Relaxed structures from a DFT study of atomic H adsorbed on Ni/Si-terminated NiSi(111) precovered with 1.9 acac per nm²

They can include metastable forms and reference structures, such as a clean host or a free molecule. Learned potentials proposed many of the starting structures, and made any amorphous part.

A slab (C15H22Ni56O6Si64), relaxed in rev-vdW-DF2 with the first 68 atoms held:
163
Lattice="12.7812 0 0 -2.3901 12.0786 0 0 0 25" pbc="T T F"
Si 12.391 1.375 6
Si 5.402 4.395 6
Si 11.195 7.415 6
Si 4.207 10.434 6
Ni 7.761 0.351 6.214
Ni 0.773 3.371 6.214
Ni 6.566 6.391 6.214
Ni -0.422 9.41 6.214
Si 2.795 2.331 6.349
Si 8.588 5.351 6.349
Si 1.6 8.37 6.349
Si 7.393 11.39 6.349
Si 8.068 2.721 6.425
Si 1.08 5.741 6.425
Si 6.873 8.76 6.425
Si -0.115 11.78 6.425
Ni 10.09 1.681 6.56
Ni 3.102 4.701 6.56
Ni 8.895 7.721 6.56
Ni 1.907 10.74 6.56
Si 5.46 0.657 6.774
Si 11.253 3.677 6.774
Si 4.265 6.697 6.774
Si 10.058 9.716 6.774
Ni 4.741 2.824 7.511
Ni 10.534 5.844 7.511
Ni 3.546 8.863 7.511
Ni 9.339 11.883 7.511
Ni 1.213 1.257 7.78
Ni 7.007 4.277 7.78
Ni 0.018 7.296 7.78
Ni 5.811 10.316 7.78
Si 7.483 0.404 8.517
Si 0.494 3.424 8.517
Si 6.288 6.443 8.517
Si -0.701 9.463 8.517
Ni 8.646 2.4 8.731
Ni 1.658 5.42 8.731
Ni 7.451 8.439 8.731
Ni 0.463 11.459 8.731
Si 10.668 1.36 8.866
Si 3.16 1.75 8.942
Si 3.68 4.379 8.866
Si 8.953 4.77 8.942
Si 9.473 7.399 8.866
Si 1.965 7.789 8.942
Si 2.485 10.419 8.866
Si 7.758 10.809 8.942
Ni 5.182 0.71 9.077
Ni 10.975 3.73 9.077
Ni 3.987 6.749 9.077
Ni 9.78 9.769 9.077
Si 6.345 2.706 9.291
Si -0.643 5.725 9.291
Si 5.15 8.745 9.291
Si -1.838 11.765 9.291
Ni -0.167 1.853 10.028
Ni 5.627 4.873 10.028
Ni -1.362 7.892 10.028
Ni 4.432 10.912 10.028
Ni 9.087 0.286 10.296
Ni 2.099 3.305 10.296
Ni 7.892 6.325 10.296
Ni 0.903 9.345 10.296
Si 8.368 2.453 11.033
Si 1.38 5.472 11.033
Si 7.173 8.492 11.033
Si 0.185 11.512 11.033
Ni 3.724 1.449 11.247
Ni 9.54 4.47 11.263
Ni 2.533 7.491 11.277
Ni 8.342 10.512 11.257
Si 5.743 0.398 11.384
Si 11.037 0.774 11.432
Si 11.551 3.393 11.409
Si 4.56 6.401 11.42
Si 9.85 6.809 11.414
Si 10.355 9.44 11.406
Si 2.85 9.859 11.384
Si 4.059 3.789 11.473
Ni 4.868 8.752 11.537
Ni 6.084 2.739 11.569
Ni -0.913 5.728 11.555
Ni -2.115 11.783 11.567
Si 7.253 4.735 11.736
Si 1.447 1.728 11.831
Si 0.227 7.771 11.825
Si 6.065 10.745 11.817
Ni 6.512 6.905 12.543
Ni 7.659 0.859 12.57
Ni 0.659 3.94 12.681
Ni -0.557 9.993 12.69
Ni 9.911 2.309 12.794
Ni 2.977 5.374 12.829
Ni 8.741 8.331 12.781
Ni 1.773 11.417 12.805
Ni 3.345 9.425 13.538
Si 3.458 1.387 13.633
Si 9.178 4.377 13.647
Ni 10.375 6.422 13.604
Si 2.177 7.395 13.636
Si 8.04 10.394 13.647
Ni 11.522 0.397 13.653
Ni 4.671 3.42 13.679
Ni 6.868 4.709 13.894
Si 5.266 8.309 13.895
Si 3.72 11.731 13.925
Si 6.825 2.492 13.999
Si 11.809 2.724 13.957
Si 4.914 5.82 14.033
Si 10.598 8.755 13.962
Ni 5.719 10.581 14.021
Ni 1.112 1.733 14.073
Si -0.325 5.534 14.081
Ni -0.102 7.778 14.079
Si -1.554 11.571 14.105
Si 9.291 0.588 14.208
Si 2.463 3.67 14.208
Si 8.146 6.628 14.244
Si 1.214 9.743 14.202
O -0.254 4.858 15.636
O 8.66 1.125 15.684
C 7.289 1.558 15.715
C 12.03 3.509 15.738
H 7.876 6.965 15.69
O -1.49 10.878 15.656
C 6.306 0.326 15.769
C 10.826 9.517 15.753
O 2.322 3.798 15.902
O 1.115 9.874 15.903
C 0.3 2.496 16.145
O 5.382 10.565 16.075
H 5.354 0.673 16.195
C -0.878 8.527 16.157
C 1.665 2.65 16.291
H 10.077 4.188 16.333
C 0.483 8.708 16.299
H 8.833 10.114 16.345
H 3.474 1.541 16.585
H -0.116 1.584 16.583
H -1.271 7.604 16.595
H 2.329 7.636 16.563
C 4.487 11.289 16.559
C 10.855 3.5 16.699
C 9.65 9.474 16.714
H 10.414 2.497 16.793
H 7.77 3.357 16.812
H 9.261 8.451 16.828
C 7.122 2.475 16.919
H 6.081 2.826 16.991
C 2.507 1.702 17.088
C 1.36 7.77 17.07
H 2.01 0.734 17.233
H 0.886 6.789 17.208
H 11.184 3.849 17.693
H 9.963 9.85 17.703
H 2.894 10.729 17.827
H 7.396 1.954 17.852
C 3.96 10.997 17.929
H 2.723 2.161 18.069
H 1.571 8.215 18.059
H 4.511 10.17 18.391
H 4.004 11.895 18.564

A slab (C15H22Ni56O6Si64), relaxed in rev-vdW-DF2 with the first 68 atoms held:
163
Lattice="12.7812 0 0 -2.3901 12.0786 0 0 0 25" pbc="T T F"
Si 12.391 1.375 6
Si 5.402 4.395 6
Si 11.195 7.415 6
Si 4.207 10.434 6
Ni 7.761 0.351 6.214
Ni 0.773 3.371 6.214
Ni 6.566 6.391 6.214
Ni -0.422 9.41 6.214
Si 2.795 2.331 6.349
Si 8.588 5.351 6.349
Si 1.6 8.37 6.349
Si 7.393 11.39 6.349
Si 8.068 2.721 6.425
Si 1.08 5.741 6.425
Si 6.873 8.76 6.425
Si -0.115 11.78 6.425
Ni 10.09 1.681 6.56
Ni 3.102 4.701 6.56
Ni 8.895 7.721 6.56
Ni 1.907 10.74 6.56
Si 5.46 0.657 6.774
Si 11.253 3.677 6.774
Si 4.265 6.697 6.774
Si 10.058 9.716 6.774
Ni 4.741 2.824 7.511
Ni 10.534 5.844 7.511
Ni 3.546 8.863 7.511
Ni 9.339 11.883 7.511
Ni 1.213 1.257 7.78
Ni 7.007 4.277 7.78
Ni 0.018 7.296 7.78
Ni 5.811 10.316 7.78
Si 7.483 0.404 8.517
Si 0.494 3.424 8.517
Si 6.288 6.443 8.517
Si -0.701 9.463 8.517
Ni 8.646 2.4 8.731
Ni 1.658 5.42 8.731
Ni 7.451 8.439 8.731
Ni 0.463 11.459 8.731
Si 10.668 1.36 8.866
Si 3.16 1.75 8.942
Si 3.68 4.379 8.866
Si 8.953 4.77 8.942
Si 9.473 7.399 8.866
Si 1.965 7.789 8.942
Si 2.485 10.419 8.866
Si 7.758 10.809 8.942
Ni 5.182 0.71 9.077
Ni 10.975 3.73 9.077
Ni 3.987 6.749 9.077
Ni 9.78 9.769 9.077
Si 6.345 2.706 9.291
Si -0.643 5.725 9.291
Si 5.15 8.745 9.291
Si -1.838 11.765 9.291
Ni -0.167 1.853 10.028
Ni 5.627 4.873 10.028
Ni -1.362 7.892 10.028
Ni 4.432 10.912 10.028
Ni 9.087 0.286 10.296
Ni 2.099 3.305 10.296
Ni 7.892 6.325 10.296
Ni 0.903 9.345 10.296
Si 8.368 2.453 11.033
Si 1.38 5.472 11.033
Si 7.173 8.492 11.033
Si 0.185 11.512 11.033
Ni 3.744 1.44 11.231
Ni 2.549 7.484 11.245
Ni 9.522 4.471 11.28
Ni 8.338 10.516 11.262
Si 5.762 0.384 11.425
Si 11.034 0.786 11.4
Si 11.515 3.386 11.407
Si 4.577 6.405 11.419
Si 9.848 6.803 11.448
Si 10.334 9.415 11.434
Si 2.854 9.852 11.431
Si 4.049 3.791 11.474
Ni -2.114 11.764 11.545
Ni 6.069 2.737 11.595
Ni -0.909 5.734 11.559
Ni 4.869 8.763 11.56
Si 7.235 4.748 11.747
Si 0.264 7.747 11.729
Si 1.468 1.701 11.791
Si 6.051 10.766 11.778
Ni 0.649 3.886 12.578
Ni 6.503 6.936 12.589
Ni 7.629 0.906 12.692
Ni -0.563 9.954 12.659
Ni 9.925 2.308 12.831
Ni 2.95 5.388 12.791
Ni 8.763 8.324 12.827
Ni 1.765 11.409 12.812
Ni 11.531 0.342 13.553
Si 3.457 1.408 13.615
Si 2.214 7.425 13.63
Ni 3.342 9.49 13.627
Si 7.975 10.368 13.633
Ni 4.529 3.502 13.71
Si 9.166 4.349 13.685
Ni 10.407 6.363 13.652
Ni 6.839 4.731 13.901
Ni -0.088 7.691 13.887
Si 5.287 8.399 13.948
Ni 1.136 1.635 13.981
Si 11.86 2.648 13.956
Si -0.266 5.476 14.004
Si 4.877 5.863 14.013
Ni 5.663 10.65 13.95
Si -1.587 11.484 14.027
Si 6.645 2.532 14.067
Si 10.653 8.652 14.068
Si 3.654 11.782 14.074
Si 9.352 0.567 14.248
Si 2.295 3.699 14.206
Si 1.143 9.692 14.193
Si 8.17 6.617 14.267
O 6.66 1.938 15.63
O -1.672 10.912 15.607
O 1.652 4.226 15.676
C 0.264 4.585 15.72
H 7.887 6.917 15.718
C 6.18 0.592 15.845
C 12.097 3.317 15.792
C 10.79 9.523 15.839
O 1.023 10.05 15.835
O 9.248 0.902 15.911
O 0.924 1.601 16.02
H 8.665 9.904 16.11
H 4.136 1.275 16.153
H 11.15 3.625 16.259
C 0 2.248 16.553
C -0.899 8.869 16.641
C 4.82 11.884 16.6
C 8.537 0.055 16.725
C 4.905 0.687 16.675
C 0.412 9.19 16.708
C 9.504 9.444 16.651
H 0.708 6.371 16.816
C 0.08 5.48 16.93
H 9.239 8.397 16.861
H 2.101 11.771 16.884
H -0.969 5.797 17.019
H 2.207 8.169 17.299
H 4.413 11.128 17.277
H -1.246 8.134 17.371
H 7.974 11.35 17.543
H 5.135 1.203 17.622
H 9.647 9.973 17.609
C 1.356 8.701 17.759
H 0.383 4.959 17.854
C 6.957 11.597 17.864
H 11.316 1.781 18.019
C -0.378 1.952 17.969
H 0.166 1.074 18.336
H 1.777 9.568 18.295
H 6.484 10.713 18.312
H 0.863 8.046 18.488
H 9.426 0.292 18.648
H -0.162 2.824 18.607

A slab (C15H21Ni56O6Si64), relaxed in rev-vdW-DF2 with the first 68 atoms held:
162
Lattice="12.7812 0 0 -2.3901 12.0786 0 0 0 25" pbc="T T F"
Si 12.391 1.375 6
Si 5.402 4.395 6
Si 11.195 7.415 6
Si 4.207 10.434 6
Ni 7.761 0.351 6.214
Ni 0.773 3.371 6.214
Ni 6.566 6.391 6.214
Ni -0.422 9.41 6.214
Si 2.795 2.331 6.349
Si 8.588 5.351 6.349
Si 1.6 8.37 6.349
Si 7.393 11.39 6.349
Si 8.068 2.721 6.425
Si 1.08 5.741 6.425
Si 6.873 8.76 6.425
Si -0.115 11.78 6.425
Ni 10.09 1.681 6.56
Ni 3.102 4.701 6.56
Ni 8.895 7.721 6.56
Ni 1.907 10.74 6.56
Si 5.46 0.657 6.774
Si 11.253 3.677 6.774
Si 4.265 6.697 6.774
Si 10.058 9.716 6.774
Ni 4.741 2.824 7.511
Ni 10.534 5.844 7.511
Ni 3.546 8.863 7.511
Ni 9.339 11.883 7.511
Ni 1.213 1.257 7.78
Ni 7.007 4.277 7.78
Ni 0.018 7.296 7.78
Ni 5.811 10.316 7.78
Si 7.483 0.404 8.517
Si 0.494 3.424 8.517
Si 6.288 6.443 8.517
Si -0.701 9.463 8.517
Ni 8.646 2.4 8.731
Ni 1.658 5.42 8.731
Ni 7.451 8.439 8.731
Ni 0.463 11.459 8.731
Si 10.668 1.36 8.866
Si 3.16 1.75 8.942
Si 3.68 4.379 8.866
Si 8.953 4.77 8.942
Si 9.473 7.399 8.866
Si 1.965 7.789 8.942
Si 2.485 10.419 8.866
Si 7.758 10.809 8.942
Ni 5.182 0.71 9.077
Ni 10.975 3.73 9.077
Ni 3.987 6.749 9.077
Ni 9.78 9.769 9.077
Si 6.345 2.706 9.291
Si -0.643 5.725 9.291
Si 5.15 8.745 9.291
Si -1.838 11.765 9.291
Ni -0.167 1.853 10.028
Ni 5.627 4.873 10.028
Ni -1.362 7.892 10.028
Ni 4.432 10.912 10.028
Ni 9.087 0.286 10.296
Ni 2.099 3.305 10.296
Ni 7.892 6.325 10.296
Ni 0.903 9.345 10.296
Si 8.368 2.453 11.033
Si 1.38 5.472 11.033
Si 7.173 8.492 11.033
Si 0.185 11.512 11.033
Ni 3.727 1.448 11.245
Ni 9.54 4.441 11.215
Ni 2.531 7.491 11.275
Ni 8.343 10.514 11.255
Si 5.748 0.403 11.384
Si 11.043 0.771 11.425
Si 11.56 3.395 11.402
Si 4.554 6.402 11.406
Si 9.838 6.791 11.448
Si 10.351 9.437 11.403
Si 2.846 9.863 11.382
Si 4.06 3.787 11.476
Ni 4.862 8.756 11.532
Ni 6.087 2.742 11.571
Ni -0.916 5.731 11.553
Ni -2.113 11.782 11.566
Si 1.45 1.727 11.833
Si 7.253 4.745 11.766
Si 0.227 7.77 11.827
Si 6.065 10.748 11.815
Ni 6.509 6.906 12.509
Ni 7.66 0.87 12.574
Ni 0.665 3.943 12.681
Ni -0.558 9.997 12.691
Ni 9.922 2.302 12.784
Ni 2.984 5.376 12.833
Ni 8.734 8.326 12.812
Ni 1.779 11.421 12.806
Ni 3.341 9.431 13.536
Ni 11.529 0.403 13.65
Si 3.47 1.394 13.631
Si 9.226 4.358 13.605
Si 2.179 7.399 13.637
Si 8.046 10.407 13.646
Ni 4.683 3.438 13.686
Ni 10.395 6.44 13.654
Ni 6.897 4.738 13.949
Si 5.246 8.299 13.88
Si 3.728 11.734 13.924
Si 6.832 2.51 14.012
Si 11.816 2.73 13.952
Si 4.927 5.831 14.035
Si 10.612 8.78 13.954
Ni 5.722 10.572 14.019
Ni 1.12 1.734 14.075
Si -0.301 5.535 14.088
Ni -0.099 7.78 14.086
Si -1.555 11.573 14.116
Si 9.295 0.588 14.204
Si 2.469 3.669 14.208
Si 8.178 6.57 14.217
Si 1.213 9.749 14.203
O -0.239 4.855 15.642
O 8.669 1.122 15.682
C 7.298 1.556 15.72
C 12.039 3.508 15.737
O -1.5 10.883 15.671
C 6.315 0.323 15.768
C 10.821 9.52 15.752
O 2.33 3.795 15.902
O 1.11 9.88 15.903
C 0.307 2.493 16.144
O 5.389 10.559 16.072
H 5.363 0.669 16.195
C -0.883 8.529 16.154
C 1.672 2.646 16.292
H 10.085 4.19 16.328
C 0.48 8.71 16.293
H 8.832 10.123 16.342
H 3.479 1.536 16.582
H -0.11 1.581 16.582
H -1.274 7.607 16.594
H 2.329 7.644 16.565
C 4.495 11.284 16.557
C 10.861 3.499 16.694
H 9.224 8.429 16.748
C 9.631 9.451 16.694
H 10.416 2.497 16.781
H 7.779 3.348 16.828
C 7.135 2.463 16.931
H 6.094 2.812 17.012
C 2.515 1.699 17.088
C 1.356 7.772 17.067
H 2.016 0.731 17.236
H 0.886 6.789 17.197
H 11.187 3.842 17.691
H 9.93 9.769 17.707
H 2.905 10.7 17.817
H 7.415 1.937 17.86
C 3.965 10.991 17.925
H 2.734 2.159 18.067
H 1.558 8.214 18.058
H 4.528 10.177 18.397
H 3.987 11.894 18.554
